Relaxed surfaces of Ra2LaBaPd4 (P21/m)

Miller indices refer to the conventional cell with roughly a = 9.5 Å, b = 4.3 Å, c = 12.1 Å, beta = 91.0°. A slab's termination, or an adsorbate's site, needn't be the most stable one. Unless it was free, the lattice is the bulk crystal's, which may come from another functional.

A (001) slab (2 Ba, 2 La, 8 Pd and 4 Ra atoms), relaxed in r2SCAN:
16
Lattice="4.298 0 0 0 9.4453 0 0 0 25.1084" pbc="T T F"
Ra 1.074 1.285 7.942
Ra 1.074 6.062 7.962
Pd 3.223 3.736 9.071
Pd 3.223 8.36 9.058
Pd 3.223 1.401 10.533
Pd 3.223 5.906 10.819
La 1.074 3.676 11.244
Ba 1.074 8.353 11.343
Ba 3.223 1.262 13.766
La 3.223 5.939 13.865
Pd 1.074 3.709 14.289
Pd 1.074 8.214 14.575
Pd 1.074 5.879 16.037
Pd 1.074 1.255 16.05
Ra 3.223 3.553 17.147
Ra 3.223 8.33 17.166

A (211) slab (8 Ba, 8 La, 32 Pd and 16 Ra atoms), relaxed in r2SCAN:
64
Lattice="12.7712 0 0 2.7673 12.5003 0 0 0 26.4345" pbc="T T F"
Ra 5.293 12.248 7.887
Ra 11.7 12.026 8.022
Ba 4.07 6.373 8.088
Pd 14.824 11.344 8.373
Pd 8.431 11.918 8.402
Pd 13.522 5.845 8.476
Pd 7.493 5.692 8.563
La 10.576 6.267 8.736
Ra 5.967 2.699 8.754
Ra 12.288 2.68 8.83
Ba 7.447 8.842 8.916
Pd 2.723 3.724 9.136
Pd 3.914 9.415 9.155
Pd 9.209 3.643 9.323
La 13.693 8.748 9.305
Pd 10.663 9.05 9.483
Pd 5.789 10.842 10.851
Pd 4.596 4.76 11.087
Pd 12.186 10.697 11.158
Pd 10.799 4.976 11.28
Ba 1.304 5.411 11.442
La 7.669 5.405 11.382
Ra 9.021 11.523 11.401
Ra 2.633 11.604 11.406
Ra 3.066 1.777 11.788
Ba 4.508 7.979 11.923
Ra 9.442 1.802 12.038
Pd 6.265 2.736 12.172
Pd 12.593 2.696 12.181
Pd 7.825 8.342 12.238
Pd 13.908 8.7 12.212
La 10.828 7.973 12.263
Pd 1.631 3.8 14.223
Pd 7.714 4.158 14.196
La 4.711 4.527 14.171
Pd 2.946 9.804 14.253
Pd 9.273 9.765 14.262
Ra 6.097 10.698 14.396
Ba 11.03 4.521 14.512
Ra 12.473 10.723 14.646
Ra 12.906 0.896 15.028
Ra 6.517 0.977 15.034
Ba 14.234 7.089 14.993
La 7.87 7.095 15.052
Pd 4.739 7.525 15.154
Pd 3.352 1.803 15.277
Pd 10.942 7.741 15.347
Pd 9.749 1.658 15.584
Pd 4.875 3.451 16.951
La 1.846 3.753 17.13
Pd 6.33 8.857 17.111
Pd 11.624 3.085 17.279
Pd 12.816 8.777 17.299
Ba 8.092 3.658 17.519
Ra 3.25 9.82 17.605
La 4.963 6.233 17.699
Ra 9.572 9.801 17.68
Pd 8.046 6.808 17.872
Pd 7.107 0.582 18.033
Pd 2.016 6.655 17.958
Pd 0.714 1.157 18.061
Ba 11.469 6.128 18.346
Ra 3.838 0.474 18.413
Ra 10.245 0.252 18.548

A (100) slab (4 Ba, 4 La, 16 Pd and 8 Ra atoms), relaxed in r2SCAN:
32
Lattice="4.298 0 0 0 12.0599 0 0 0 32.5654" pbc="T T F"
Ba 3.223 4.62 7.906
Ra 1.074 10.234 7.945
Pd 1.074 2.454 8.408
Pd 3.223 7.723 8.518
Ra 3.223 1.328 10.383
Pd 3.223 9.682 10.434
La 1.074 7.182 10.512
Pd 1.074 4.222 10.557
Pd 3.223 7.757 12.605
Pd 1.074 2.373 12.707
La 3.223 4.654 12.722
Ra 1.074 10.543 12.74
Pd 1.074 4.052 14.949
Ra 3.223 1.429 15.11
Ba 1.074 7.298 15.101
Pd 3.223 9.711 15.118
Pd 1.074 2.349 17.448
Ba 3.223 4.762 17.464
Ra 1.074 10.631 17.455
Pd 3.223 8.008 17.617
Ra 3.223 1.517 19.826
La 1.074 7.406 19.843
Pd 3.223 9.687 19.859
Pd 1.074 4.303 19.96
Pd 3.223 7.838 22.009
Pd 1.074 2.378 22.131
La 3.223 4.878 22.054
Ra 1.074 10.732 22.182
Pd 1.074 4.337 24.048
Pd 3.223 9.606 24.157
Ra 3.223 1.826 24.62
Ba 1.074 7.44 24.66

A (21-1) slab (8 Ba, 8 La, 32 Pd and 16 Ra atoms), relaxed in r2SCAN:
64
Lattice="12.7712 0 0 -3.0184 12.442 0 0 0 26.3879" pbc="T T F"
Ra 0.163 1.991 7.932
Ra 6.485 1.868 8.045
Ba -1.298 7.718 8.157
Pd 9.791 2.562 8.276
Pd 7.91 8.456 8.322
Pd 3.251 2.866 8.377
La 5.018 7.797 8.577
Pd 2.002 8.249 8.579
Ra 6.803 11.44 8.691
Ra 0.381 11.381 8.808
Ba 8.293 5.326 8.891
Pd 10.035 10.339 9.138
Pd 4.951 4.934 9.211
Pd 3.524 10.527 9.168
Pd 11.562 4.749 9.302
La 1.916 5.372 9.276
Pd 6.824 3.402 10.985
Pd 5.245 9.294 11.004
Pd 0.476 3.439 11.122
Pd -0.934 9.073 11.217
Ra 10.043 2.512 11.321
Ba 8.547 8.605 11.326
Ra 3.66 2.548 11.419
La 2.103 8.715 11.399
Ra -2.539 12.19 11.872
Ra 3.845 12.267 11.938
La -1.015 6.106 12.044
Pd 2.051 5.641 12.145
Ba 5.383 6.105 12.122
Pd 0.627 11.295 12.141
Pd 7.023 11.365 12.06
Pd 8.696 5.437 12.234
Pd 10.325 4.279 14.247
Pd 8.902 9.933 14.243
Pd 2.256 10.137 14.154
Pd 3.93 4.208 14.328
La -0.804 9.468 14.344
Ba 5.57 9.468 14.266
Ra 7.108 3.306 14.45
Ra 0.72 3.384 14.516
Ra 10.311 0.584 14.969
La 8.85 6.859 14.989
Ra 3.928 0.62 15.067
Ba 2.406 6.968 15.062
Pd -0.884 6.501 15.171
Pd -2.295 12.135 15.266
Pd 5.707 6.28 15.384
Pd 4.128 12.171 15.403
La 9.037 10.201 17.112
Pd -0.609 10.825 17.086
Pd 7.429 5.047 17.22
Pd 0.917 5.235 17.25
Pd 6.002 10.64 17.177
Ba 2.66 10.248 17.497
Ra 10.572 4.193 17.58
Ra 4.15 4.133 17.697
Pd 8.95 7.324 17.808
La 5.935 7.777 17.811
Pd 10.721 0.266 18.011
Pd 4.18 0.57 18.112
Pd 3.042 7.117 18.066
Ba -0.52 7.855 18.231
Ra 7.486 1.264 18.343
Ra 1.037 1.14 18.456

A (11-1) slab (6 Ba, 6 La, 24 Pd and 12 Ra atoms), relaxed in r2SCAN with the first 20 atoms held:
48
Lattice="10.3772 0 0 -1.9346 12.6559 0 0 0 27.0942" pbc="T T F"
Pd 3.697 2.458 11.427
Pd 5.608 4.53 11.679
Pd 2.835 8.126 11.687
Pd 4.745 10.198 11.94
Ra 0.631 1.813 12.646
La 2.73 5.237 12.558
Ra 1.734 11.38 12.603
Ba -0.352 8.008 12.681
Pd 7.991 2.946 13.323
Pd 6.821 8.919 13.338
Pd -0.158 4.925 13.756
Pd -1.329 10.898 13.772
Ba 7.015 5.836 14.413
Ra 6.032 12.03 14.448
Ra 4.929 2.463 14.492
La 3.932 8.606 14.536
Pd 1.917 3.645 15.155
Pd 3.827 5.717 15.407
Pd 1.055 9.314 15.415
Pd 2.965 11.386 15.667
Ba 0.396 6.03 7.804
Pd 5.736 7.097 8.489
Ra 2.243 1.136 8.595
Ra 3.343 9.633 8.717
La 4.574 4.51 9.059
Pd 8.279 7.576 9.442
Pd 2.93 6.547 9.512
Pd 9.961 2.11 9.718
Pd 0.588 8.111 9.917
Pd 1.698 3.96 9.961
Ra 7.966 10.599 10.365
Ra 6.824 1.2 10.69
Ba 8.808 4.82 10.805
La 5.683 7.435 11.146
La 0.979 6.409 15.948
Ba 8.232 9.023 16.29
Ra -0.161 12.643 16.404
Ra 9.074 3.244 16.729
Pd 4.964 9.884 17.134
Pd 6.075 5.732 17.178
Pd 7.079 11.733 17.376
Pd 3.733 7.297 17.583
Pd 8.761 6.268 17.653
La 2.088 9.333 18.035
Ra 3.32 4.211 18.377
Ra 6.354 0.052 18.499
Pd 0.926 6.746 18.605
Ba 6.267 7.813 19.29

A (111) slab (6 Ba, 6 La, 24 Pd and 12 Ra atoms), relaxed in r2SCAN with the first 18 atoms held:
48
Lattice="10.3772 0 0 1.6256 12.6993 0 0 0 27.269" pbc="T T F"
Pd 7.388 4.896 11.675
Pd 10.381 8.702 11.88
Pd 9.772 2.649 12.075
Ra 6.709 1.572 12.738
La 7.492 7.746 12.666
Ra 5.294 11.127 12.729
La 4.511 4.953 12.801
Pd 2.231 10.05 13.392
Pd 1.622 3.997 13.588
Pd 4.615 7.803 13.793
Pd 3.697 2.14 13.969
Ba 1.428 7.124 14.527
Ra 0.631 0.903 14.577
Ra 9.592 10.57 14.605
Ba 8.795 4.349 14.655
Pd 6.525 9.332 15.213
Pd 5.608 3.669 15.389
Pd 8.601 7.476 15.594
Pd 8.901 5.889 8.572
Pd 1.198 6.582 8.691
Ra 6.845 11.967 8.771
Ra 8.396 2.878 8.96
La 6.097 6.156 9.296
La 9.407 8.516 9.267
Pd 3.389 5.386 9.946
Pd 4.032 11.64 9.945
Pd 5.437 3.439 10.246
Pd 6.503 8.934 10.17
Ra 2.473 2.201 10.628
Ba 3.156 8.463 10.574
Ra 11.38 11.908 10.923
Ba 10.622 5.542 11.245
Pd 8.364 10.662 11.387
Pd 7.661 1.689 16.113
La 5.828 6.476 16.051
La 2.632 3.994 16.264
Ra 4.711 0.323 16.543
Ra 3.546 9.499 16.955
Pd 10.772 6.214 17.1
Pd 9.787 3.353 17.383
Pd 1.754 1.85 17.676
Pd 3.076 6.403 17.656
Pd 8.235 5.672 17.796
Ra 8.279 8.664 18.492
Ra 9.38 0.434 18.558
Ba 6.336 3.632 18.621
Pd 5.574 6.68 18.698
Ba 0.859 4.744 19.59

A (111) slab (10 Ba, 10 La, 40 Pd and 20 Ra atoms), relaxed in r2SCAN with the first 18 atoms held:
80
Lattice="10.3772 0 0 1.6256 12.6993 0 0 0 34.6984" pbc="T T F"
Pd 5.608 3.669 15.389
Pd 8.601 7.476 15.594
Pd 7.991 1.422 15.79
La 5.712 6.52 16.381
Ra 3.514 9.9 16.444
Ra 4.929 0.346 16.453
La 2.73 3.726 16.516
Pd 10.828 8.823 17.107
Pd 10.219 2.77 17.302
Pd 2.835 6.577 17.507
Pd 1.917 0.913 17.684
Ba 10.025 5.897 18.242
Ra 7.812 9.343 18.319
Ra 10.854 12.375 18.292
Ba 7.015 3.122 18.369
Pd 4.745 8.106 18.928
Pd 3.827 2.443 19.104
Pd 6.821 6.249 19.309
Ra 6.848 11.893 8.662
Pd 0.975 6.477 8.832
Ra 8.408 2.94 8.858
La 5.886 6.258 9.248
Pd 8.677 5.917 9.271
La 9.38 8.55 9.455
Pd 4.123 11.525 9.945
Pd 3.287 5.436 9.967
Pd 5.387 3.55 10.213
Pd 6.369 9.003 10.218
Ra 2.498 2.186 10.566
Ba 3.088 8.484 10.668
Ra 11.403 11.926 10.816
Pd 8.348 10.674 11.345
Ba 10.717 5.486 11.503
Pd 7.349 4.979 11.601
Pd 9.787 2.404 11.802
Pd 10.423 8.8 12.059
Ra 6.673 1.565 12.551
La 7.45 7.711 12.704
Ra 5.335 11.176 12.753
La 4.508 4.972 12.852
Pd 2.223 10.139 13.375
Pd 1.725 3.921 13.767
Pd 4.593 7.83 13.751
Pd 3.767 2.077 13.873
Ra 0.655 0.896 14.505
Ba 8.751 4.276 14.635
Ba 1.473 7.18 14.636
Ra 9.557 10.631 14.602
Pd 6.504 9.327 15.237
Pd 6.235 0.085 19.516
La 3.966 5.35 20.036
La 0.98 2.475 20.082
Ra 4.785 11.784 20.24
Ra 1.691 8.681 20.29
Pd 8.466 1.511 20.81
Pd 1.09 5.447 21.145
Pd 9.058 7.693 21.084
Pd 1.733 12.206 21.359
Ba 8.284 4.754 21.758
Ba 5.352 1.887 22.092
Ra 5.976 8.166 22.175
Ra 9 11.125 22.207
Pd 2.088 1.026 22.724
Pd 3.012 6.892 22.84
Pd 5.156 4.982 22.894
La 2.353 3.973 23.339
La 9.513 1.512 23.515
Pd 5.778 11.844 23.586
Ra 2.756 10.541 24.069
Pd 7.279 3.732 24.365
Ra 10.351 6.98 24.379
Pd 6.24 0.858 24.815
Pd 9.96 3.891 24.91
Pd 4.743 3.221 25.137
Pd 10.273 12.196 25.156
Ra 4.674 6.186 25.869
Ba 2.814 1.157 25.955
Pd 2.043 4.16 25.993
Ra 7.521 10.708 26.142
Ba 7.835 2.35 26.897

A (210) slab (8 Ba, 8 La, 32 Pd and 16 Ra atoms), relaxed in r2SCAN with the first 32 atoms held:
64
Lattice="12.0599 0 0 0.133 12.7705 0 0 0 27.2037" pbc="T T F"
Pd 9.691 3.391 11.139
Pd 9.868 9.771 11.143
Pd 2.325 0.106 11.222
Ra 10.642 0.166 11.168
Ra 1.544 3.326 11.197
Pd 2.502 6.487 11.226
Ra 10.649 6.551 11.168
Ra 1.551 9.712 11.197
Pd 8.015 1.722 12.658
Pd 4.37 4.915 12.657
Ba 4.749 1.598 12.77
La 7.385 4.799 12.763
La 4.808 7.972 12.781
Ba 7.444 11.172 12.773
Pd 7.823 7.855 12.887
Pd 4.178 11.049 12.886
Ra 10.642 3.059 14.347
Pd 9.691 6.284 14.317
Ra 10.649 9.444 14.346
Pd 9.868 12.664 14.321
Pd 2.325 2.999 14.401
Ra 1.544 6.219 14.376
Pd 2.502 9.38 14.405
Ra 1.551 12.605 14.375
Pd 8.015 4.615 15.836
Pd 4.37 7.808 15.835
Ba 4.749 4.491 15.949
La 7.385 7.692 15.941
Ba 7.311 1.295 15.952
La 4.808 10.865 15.959
Pd 4.045 1.171 16.064
Pd 7.823 10.748 16.065
Ra 10.269 3.967 7.815
Ra 1.752 7.027 7.85
Ra 10.705 10.318 7.812
Ra 1.536 0.768 7.903
Pd 10.479 7.162 8.156
Pd 1.957 10.357 8.208
Pd 9.665 0.788 8.314
Pd 2.663 3.834 8.351
Ba 7.492 8.148 9.463
Ba 4.843 11.358 9.467
Pd 8.177 11.619 9.645
Pd 4.327 1.95 9.665
La 7.338 1.807 9.759
Pd 7.731 4.874 9.823
La 4.81 5.023 9.766
Pd 4.263 8.114 9.825
Pd 9.859 2.871 17.37
Pd 2.244 6.037 17.426
Pd 9.727 9.149 17.445
Pd 2.416 12.282 17.499
Ra 10.577 5.995 17.743
Ra 1.514 2.786 17.773
Ra 1.67 9.145 17.794
Ra 10.568 12.355 17.752
Pd 4.995 9.064 18.251
Pd 7.409 6.292 18.385
Pd 7.241 12.152 18.414
Pd 4.721 2.541 18.455
La 7.532 9.416 19.118
La 4.65 12.662 19.106
Ba 7.631 3.079 19.388
Ba 4.502 6.16 19.45

A (11-2) slab (8 Ba, 8 La, 32 Pd and 16 Ra atoms), relaxed in r2SCAN with the first 32 atoms held:
64
Lattice="10.3772 0 0 -3.7147 14.3364 0 0 0 30.5996" pbc="T T F"
Ra 4.929 3.109 12.435
Pd 3.827 6.488 12.473
Ba -2.132 10.107 12.536
Pd 1.917 4.422 12.768
Pd -3.109 13.182 12.838
Pd 5.041 11.158 12.934
La 0.95 7.4 13.137
Ra 7.966 0.115 13.196
Ra 9.228 4.117 14.113
La 2.152 11.168 14.172
Pd 8.439 7.41 14.375
Pd 6.211 5.386 14.472
Pd 1.185 14.146 14.541
Ba 5.235 8.461 14.773
Pd -0.725 12.079 14.836
Ra 1.888 1.123 14.874
Ra 3.149 5.224 15.726
Pd 2.047 8.604 15.764
Ba 6.465 12.223 15.826
Pd 9.203 0.961 16.128
Pd 0.137 6.538 16.059
Pd 3.261 13.274 16.224
La -0.83 9.516 16.428
Ra 6.186 2.231 16.487
Ra 7.448 6.232 17.403
La 0.372 13.284 17.462
Pd 6.659 9.526 17.666
Pd 3.12 1.925 17.831
Pd 4.431 7.502 17.762
Ba 3.455 10.576 18.064
Pd -2.505 14.195 18.127
Ra 0.108 3.239 18.164
Ba -1.779 7.592 8.128
Ra 1.81 10.287 8.304
Pd 4.316 7.999 8.808
Pd -1.163 10.165 9.707
Ra 6.152 12.154 9.68
Pd 6.625 9.06 9.765
La 2.488 6.063 9.927
Pd 0.295 7.868 10.334
Ra 0.513 2.242 10.586
Pd -0.235 5.305 10.994
Pd 3.066 11.949 11.092
La 3.935 9.158 11.269
Pd 8.099 3.307 11.379
Ra 0.007 13.234 11.368
Ba 7.074 6.394 11.492
Pd 1.05 10.122 11.56
Pd 0.272 10.562 19.04
Ba 4.626 14.289 19.108
Pd 7.315 3.04 19.221
Ra 1.315 7.449 19.232
La -2.612 11.526 19.33
Pd -1.744 8.735 19.508
Pd 5.272 1.042 19.606
Ra 4.524 4.105 20.014
Pd 1.027 12.815 20.266
La 2.549 0.284 20.673
Pd 5.074 11.623 20.834
Ra 5.548 8.53 20.919
Pd 2.485 10.519 20.893
Pd -2.994 12.685 21.791
Ra -0.487 10.397 22.296
Ba 3.101 13.091 22.472

A (011) slab (6 Ba, 6 La, 24 Pd and 12 Ra atoms), relaxed in r2SCAN with the first 16 atoms held:
48
Lattice="9.4453 0 0 -0.1698 12.8018 0 0 0 27.0448" pbc="T T F"
Ra 3.371 10.312 12.008
Ra 8.094 10.368 12.028
La 3.489 4.089 12.072
Ba 8.196 4.096 12.075
Pd 3.604 6.932 13.085
Pd 7.983 7.171 13.17
Pd 8.291 1.093 13.285
Pd 3.573 1.197 13.323
Pd 5.702 8.719 13.722
Pd 0.985 8.823 13.759
Pd 1.293 2.745 13.874
Pd 5.672 2.984 13.96
Ba 1.08 5.82 14.97
La 5.787 5.826 14.973
Ra 1.012 12.35 15.016
Ra 5.734 12.406 15.036
Ra 7.9 11.138 7.63
Ra 3.185 10.629 7.669
Ba 8.154 5.682 7.95
La 3.526 5.411 8.439
Pd 8.192 2.968 9.287
Pd 3.756 8.079 9.406
Pd 7.975 8.511 9.373
Pd 3.548 2.779 9.487
Pd 5.681 10.114 9.646
Pd 0.78 10.347 9.617
Pd 1.21 4.323 9.703
Pd 5.808 4.417 9.849
Ra 1.101 0.993 10.674
Ra 5.907 0.978 10.748
Ba 1.045 7.298 10.924
La 5.901 7.185 11.073
La 3.374 2.731 15.972
Ba 8.231 2.618 16.121
Ra 3.369 8.938 16.297
Ra 8.174 8.923 16.371
Pd 3.468 5.499 17.196
Pd 8.066 5.592 17.342
Pd 8.325 12.371 17.428
Pd 3.424 12.603 17.399
Pd 5.52 1.837 17.639
Pd 5.728 7.137 17.557
Pd 1.301 1.405 17.672
Pd 1.084 6.948 17.757
La 5.75 4.505 18.606
Ba 1.121 4.234 19.095
Ra 1.206 11.579 19.415
Ra 5.921 12.089 19.376

A (013) slab (8 Ba, 8 La, 32 Pd and 16 Ra atoms), relaxed in r2SCAN with the first 20 atoms held:
64
Lattice="9.4453 0 0 -0.1698 17.654 0 0 0 28.6939" pbc="T T F"
Pd 1.293 9.838 12.177
Pd 5.672 10.012 12.362
Pd 3.604 13.92 13.396
Pd 7.983 14.094 13.581
Pd 8.291 5.501 13.832
Pd 3.573 5.577 13.912
Ra 3.371 17.418 13.989
Ra 8.094 17.458 14.033
La 3.489 8.72 14.128
Ba 8.196 8.725 14.133
Ba 1.08 12.068 14.561
La 5.787 12.073 14.566
Ra 1.182 3.335 14.661
Ra 5.904 3.375 14.705
Pd 5.702 15.217 14.782
Pd 0.985 15.292 14.862
Pd 1.293 6.699 15.113
Pd 5.672 6.873 15.298
Pd 3.604 10.781 16.332
Pd 7.983 10.955 16.517
Ba 8.151 15.149 8.301
Pd 8.223 12.134 8.401
Pd 3.561 11.775 8.465
La 3.554 14.641 8.597
Ra 5.974 9.727 8.698
Ra 1.082 9.756 8.655
Pd 1.246 13.127 9.277
Pd 5.817 13.128 9.461
Ra 3.425 2.188 10.438
Pd 3.777 16.655 10.569
Ra 8.128 2.576 10.681
Pd 7.989 17.018 10.804
Pd 3.567 8.836 10.974
Pd 8.238 8.838 11.008
La 3.487 11.812 11.309
Ba 8.263 11.903 11.35
Ra 1.175 6.486 11.646
Ba 1.084 15.27 11.635
Ra 5.87 6.523 11.698
La 5.887 15.079 11.714
Pd 5.866 0.631 11.816
Pd 0.996 0.859 11.902
Pd 8.449 2.28 16.791
Pd 3.579 2.508 16.878
La 3.388 5.714 16.98
Ra 3.406 14.27 16.996
Ra 8.101 14.307 17.048
Ba 8.192 5.524 17.059
Ba 1.013 8.891 17.344
La 5.789 8.981 17.384
Pd 1.037 11.955 17.686
Pd 5.709 11.957 17.72
Pd 1.286 3.775 17.89
Ra 1.317 0.563 18.013
Pd 5.499 4.138 18.125
Ra 6.021 0.951 18.256
Pd 3.459 7.665 19.233
Pd 8.03 7.666 19.417
Ra 8.193 11.037 20.039
Ra 3.301 11.066 19.996
La 5.721 6.153 20.097
Pd 5.715 9.018 20.229
Pd 1.053 8.659 20.293
Ba 1.124 5.644 20.393

A (012) slab (6 Ba, 6 La, 24 Pd and 12 Ra atoms), relaxed in r2SCAN with the first 20 atoms held:
48
Lattice="9.4453 0 0 -0.1698 14.8089 0 0 0 26.1844" pbc="T T F"
Ba 1.08 11.58 11.221
La 5.787 11.586 11.225
La 3.489 8.213 11.46
Ba 8.196 8.219 11.464
Pd 8.291 4.999 11.808
Pd 3.573 5.089 11.872
Pd 1.293 6.427 12.826
Pd 5.672 6.634 12.973
Ra 1.182 3.04 13.05
Ra 5.904 3.088 13.085
Ra 3.371 14.215 13.1
Ra 8.094 14.264 13.134
Pd 3.604 10.67 13.211
Pd 7.983 10.877 13.359
Pd 5.702 12.215 14.313
Pd 0.985 12.305 14.377
Ba 1.08 9.085 14.72
La 5.787 9.091 14.725
La 3.489 5.718 14.96
Ba 8.196 5.724 14.964
Ba 8.141 10.944 7.938
La 3.479 10.531 8.29
Pd 8.173 7.994 8.549
Pd 3.551 7.667 8.697
Ra 3.481 1.279 9.203
Pd 1.212 9.11 9.226
Ra 8.199 1.511 9.323
Ra 5.924 5.639 9.408
Ra 1.101 5.664 9.362
Pd 5.77 9.224 9.396
Pd 3.593 12.924 9.872
Pd 8.019 13.22 10.072
Pd 5.688 14.661 10.767
Pd 0.937 14.782 10.77
Pd 8.338 2.522 15.414
Pd 3.588 2.642 15.418
Pd 1.257 4.084 16.113
Pd 5.683 4.379 16.313
Pd 3.505 8.08 16.789
Ra 8.174 11.639 16.822
Ra 3.352 11.664 16.776
Ra 1.246 0.983 16.861
Ra 5.964 1.216 16.981
Pd 8.063 8.194 16.959
Pd 5.725 9.636 17.487
Pd 1.103 9.31 17.636
La 5.796 6.772 17.894
Ba 1.135 6.36 18.247
